Relaxed structures: I41/amd Mg2NF(101) on Pnnm OsAs2(010)

3 cells of Mg2NF(101) on 4 of OsAs2(010), with [1-3-1] along [102]; the film is strained by +0.1% and −2.9% in the plane and +1.4% along its normal. The learned potential PET-MAD placed the film on the substrate, for up to three pairs of terminations. DFT then relaxed up to 6 Å on each side of the interface, with the rest of the substrate held and the rest of the film rigid, and the same atoms of each slab alone.

The interface (64 As, 30 F, 60 Mg, 30 N and 32 Os atoms), relaxed in r2SCAN+rVV10:
216
Lattice="6.0548 5.4111 0 -6.0548 5.4111 0 0 0 57.6" pbc="T T F"
As -3.029 4.473 7.052
As -0.002 4.473 7.052
As 3.026 4.473 7.052
As -0.002 9.884 7.052
Os -1.517 2.79 8.068
Os 1.51 2.79 8.068
Os -1.517 8.201 8.068
Os 1.51 8.201 8.068
As 0.002 0.958 8.752
As -3.026 6.369 8.752
As 0.002 6.369 8.752
As 3.029 6.369 8.752
As -1.511 3.623 10.241
As 1.516 3.623 10.241
As -1.511 9.034 10.241
As 1.516 9.034 10.241
Os 0.001 0.006 11.048
Os -3.027 5.418 11.048
Os 0.001 5.418 11.048
Os 3.028 5.418 11.048
As -1.513 1.75 11.883
As 1.515 1.75 11.883
As -1.513 7.161 11.883
As 1.515 7.161 11.883
As -3.027 4.488 13.307
As 0 4.488 13.307
As 3.027 4.488 13.307
As 0 9.899 13.307
Os -1.514 2.705 14.136
Os 1.514 2.705 14.136
Os -1.514 8.117 14.136
Os 1.514 8.117 14.136
As 0 0.923 14.965
As -3.027 6.334 14.965
As 0 6.334 14.965
As 3.027 6.334 14.965
As -1.514 3.629 16.405
As 1.514 3.629 16.405
As -1.514 9.04 16.405
As 1.514 9.04 16.405
Os 0 0 17.234
Os -3.027 5.411 17.234
Os 0 5.411 17.234
Os 3.027 5.411 17.234
As -1.514 1.782 18.063
As 1.514 1.782 18.063
As -1.514 7.193 18.063
As 1.514 7.193 18.063
As -3.027 4.488 19.504
As 0 4.488 19.504
As 3.027 4.488 19.504
As 0 9.899 19.504
Os -1.514 2.705 20.332
Os 1.514 2.705 20.332
Os -1.514 8.117 20.332
Os 1.514 8.117 20.332
As 0 0.923 21.161
As -3.027 6.334 21.161
As 0 6.334 21.161
As 3.027 6.334 21.161
As -1.514 3.629 22.602
As 1.514 3.629 22.602
As -1.514 9.04 22.602
As 1.514 9.04 22.602
Os 0 0 23.431
Os -3.027 5.411 23.431
Os 0 5.411 23.431
Os 3.027 5.411 23.431
As -1.514 1.782 24.26
As 1.514 1.782 24.26
As -1.514 7.193 24.26
As 1.514 7.193 24.26
As -3.027 4.466 25.698
As 0.01 4.469 25.684
As 3.016 4.469 25.684
As -0.002 9.878 25.698
Os -1.504 2.707 26.518
Os 1.513 2.687 26.529
Os -1.525 8.117 26.518
Os 1.513 8.104 26.543
As 0.003 0.911 27.343
As -3.032 6.322 27.343
As -0.01 6.327 27.323
As 3.036 6.327 27.323
As -1.472 3.65 28.79
As 1.513 3.618 28.814
As -1.556 9.061 28.79
As 1.513 9.075 28.83
Os -0.053 0.061 29.53
Os 0.051 5.44 29.508
Os 2.975 5.44 29.508
Os -2.975 5.472 29.53
As -1.581 1.75 30.44
As -1.448 7.161 30.441
As 1.513 1.721 30.48
As 1.513 7.156 30.509
F -2.566 4.607 32.098
F -0.46 10.02 32.096
Mg -0.522 4.53 32.238
Mg 3.551 4.53 32.239
Mg -4.54 4.599 32.172
F 1.515 4.558 32.339
N 1.514 7.833 32.279
Mg -2.446 2.364 32.967
Mg -0.579 7.774 32.968
Mg 1.515 2.494 33.065
N -0.486 2.732 33.191
N -2.54 8.143 33.191
Mg 1.515 6.061 33.652
Mg -0.482 0.768 33.788
Mg -2.544 6.178 33.788
N -4.54 5.678 33.977
N -0.5 5.837 33.955
N 3.53 5.837 33.955
Mg -0.507 3.893 34.877
Mg 3.537 3.894 34.877
F -2.64 3.393 34.958
F -0.385 8.803 34.957
Mg 1.515 9.337 35.043
F 1.515 3.364 35.145
F 1.515 7.058 35.737
F -0.5 1.363 35.936
F -2.525 6.773 35.936
Mg -0.496 6.449 36.019
Mg 3.526 6.449 36.019
Mg -4.54 6.46 36.062
N -0.508 4.483 36.908
N 3.538 4.483 36.908
N -4.54 4.493 36.976
Mg -2.519 4.129 37.11
Mg 1.515 4.088 37.075
Mg -0.506 9.54 37.11
Mg -0.503 2.505 37.759
Mg -2.522 7.916 37.759
Mg 1.515 7.916 37.759
N 1.515 2.142 37.914
N -0.503 7.553 37.914
N 3.533 7.553 37.914
Mg -4.54 5.602 38.731
Mg -0.503 5.602 38.731
Mg 3.533 5.602 38.731
F -2.522 5.205 38.902
F 1.515 5.205 38.902
F 5.552 5.205 38.902
F -0.503 3.013 39.825
F -2.522 8.424 39.825
F 1.515 8.424 39.825
Mg -2.521 2.616 39.995
Mg 1.515 2.616 39.995
Mg -0.503 8.027 39.995
N -4.54 6.076 40.813
N -0.503 6.076 40.813
N 3.533 6.076 40.813
Mg -2.521 5.713 40.968
Mg 1.515 5.713 40.968
Mg 5.552 5.713 40.968
Mg -4.54 4.102 41.65
Mg -0.503 4.102 41.65
Mg 3.533 4.102 41.65
N -2.522 3.74 41.805
N 1.515 3.74 41.805
N -0.503 9.151 41.805
Mg 1.515 1.789 42.622
Mg -0.503 7.2 42.622
Mg 3.533 7.199 42.622
F -0.503 1.392 42.793
F -2.522 6.803 42.793
F 1.515 6.803 42.793
F -4.54 4.611 43.716
F -0.503 4.611 43.716
F 3.533 4.611 43.716
Mg -2.521 4.214 43.886
Mg 1.515 4.213 43.886
Mg -0.503 9.625 43.886
N -2.522 2.262 44.704
N 1.515 2.262 44.704
N -0.503 7.674 44.704
Mg -0.503 1.9 44.859
Mg -2.521 7.311 44.859
Mg 1.515 7.311 44.859
Mg -4.541 5.7 45.526
Mg -0.504 5.7 45.526
Mg 3.532 5.7 45.526
N -2.523 5.335 45.688
N 1.514 5.335 45.688
N 5.55 5.335 45.688
Mg -2.523 3.388 46.545
Mg 1.514 3.388 46.545
Mg -0.505 8.799 46.545
F -0.505 3 46.7
F -2.523 8.411 46.7
F 1.513 8.411 46.7
F -4.541 6.35 47.533
F -0.505 6.35 47.533
F 3.532 6.35 47.533
Mg -0.505 0.49 47.719
Mg -2.523 5.902 47.719
Mg 1.514 5.902 47.719
N -2.525 3.955 48.648
N 1.512 3.955 48.648
N -0.507 9.366 48.648
Mg -0.506 3.578 48.888
Mg 3.531 3.578 48.888
Mg 1.512 8.989 48.888
Mg 1.512 1.92 49.436
Mg -0.506 7.331 49.436
Mg 3.53 7.331 49.436
N -0.506 1.614 49.522
N -2.525 7.025 49.522
N 1.512 7.025 49.522
Mg -2.525 5.204 50.303
Mg 1.511 5.204 50.303
Mg 5.548 5.204 50.303
F -4.544 4.922 50.634
F -0.507 4.922 50.634
F 3.529 4.922 50.634

The strained slab of I41/amd Mg2NF(101) alone (30 F, 60 Mg and 30 N atoms), relaxed in r2SCAN+rVV10:
120
Lattice="6.0548 5.4111 0 -6.0548 5.4111 0 0 0 32" pbc="T T F"
F -2.52 4.911 6.633
F 1.517 4.909 6.635
F -0.501 10.322 6.633
Mg -4.538 4.603 7.002
Mg -0.502 4.603 7.002
Mg 3.535 4.603 7.002
N -0.502 2.771 7.765
N -2.519 8.182 7.765
N 1.517 8.182 7.766
Mg -2.52 2.457 7.873
Mg 1.517 2.459 7.872
Mg -0.501 7.868 7.873
Mg -0.501 0.804 8.411
Mg -2.52 6.215 8.411
Mg 1.517 6.215 8.415
N -4.538 5.839 8.66
N -0.502 5.839 8.661
N 3.536 5.839 8.661
Mg -0.501 3.883 9.589
Mg 3.536 3.883 9.589
Mg 1.517 9.295 9.588
F -2.519 3.425 9.767
F 1.517 3.428 9.766
F -0.501 8.836 9.767
F -0.5 1.426 10.582
F -2.519 6.837 10.582
F 1.518 6.833 10.582
Mg -4.537 6.414 10.758
Mg -0.501 6.414 10.758
Mg 3.537 6.414 10.758
N -4.537 4.464 11.613
N -0.501 4.464 11.614
N 3.536 4.464 11.613
Mg -2.519 4.092 11.786
Mg 1.518 4.093 11.786
Mg -0.5 9.503 11.786
Mg -0.5 2.483 12.452
Mg -2.518 7.894 12.452
Mg 1.518 7.894 12.452
N 1.518 2.12 12.607
N -0.5 7.531 12.607
N 3.536 7.531 12.607
Mg -4.536 5.58 13.424
Mg -0.5 5.58 13.424
Mg 3.537 5.58 13.424
F -2.518 5.183 13.595
F 1.518 5.183 13.595
F 5.555 5.183 13.595
F -0.5 2.991 14.518
F -2.518 8.402 14.518
F 1.518 8.402 14.518
Mg -2.518 2.594 14.688
Mg 1.518 2.594 14.688
Mg -0.5 8.005 14.688
N -4.537 6.054 15.506
N -0.5 6.054 15.506
N 3.536 6.054 15.506
Mg -2.518 5.691 15.661
Mg 1.518 5.691 15.661
Mg 5.555 5.691 15.661
Mg -4.537 4.08 16.343
Mg -0.5 4.08 16.343
Mg 3.536 4.08 16.343
N -2.518 3.718 16.498
N 1.518 3.718 16.498
N -0.5 9.129 16.498
Mg 1.518 1.767 17.315
Mg -0.5 7.178 17.315
Mg 3.537 7.178 17.315
F -0.5 1.37 17.486
F -2.518 6.781 17.486
F 1.518 6.781 17.486
F -4.537 4.589 18.409
F -0.5 4.589 18.409
F 3.536 4.589 18.409
Mg -2.518 4.192 18.579
Mg 1.518 4.192 18.579
Mg -0.5 9.603 18.579
N 1.518 2.24 19.397
N -0.5 7.652 19.397
N 3.536 7.652 19.397
Mg -0.5 1.878 19.552
Mg -2.518 7.289 19.552
Mg 1.518 7.289 19.552
Mg -4.537 5.679 20.219
Mg -0.501 5.679 20.219
Mg 3.536 5.679 20.219
N -2.52 5.313 20.381
N 1.517 5.313 20.381
N 5.553 5.313 20.381
Mg -2.52 3.366 21.239
Mg 1.517 3.366 21.239
Mg -0.501 8.777 21.239
F -0.502 2.978 21.393
F -2.52 8.389 21.393
F 1.516 8.389 21.393
F -4.538 6.328 22.226
F -0.502 6.328 22.226
F 3.535 6.328 22.226
Mg -0.502 0.469 22.412
Mg -2.52 5.88 22.412
Mg 1.517 5.88 22.412
N -2.522 3.933 23.341
N 1.515 3.933 23.341
N -0.503 9.344 23.341
Mg -0.503 3.556 23.581
Mg 3.534 3.556 23.581
Mg 1.516 8.967 23.581
Mg 1.515 1.898 24.129
Mg -0.503 7.309 24.129
Mg 3.534 7.309 24.129
N -0.503 1.592 24.215
N -2.521 7.003 24.215
N 1.515 7.003 24.215
Mg -2.522 5.182 24.996
Mg 1.514 5.182 24.996
Mg 5.551 5.182 24.996
F -4.541 4.9 25.327
F -0.504 4.9 25.327
F 3.532 4.9 25.327
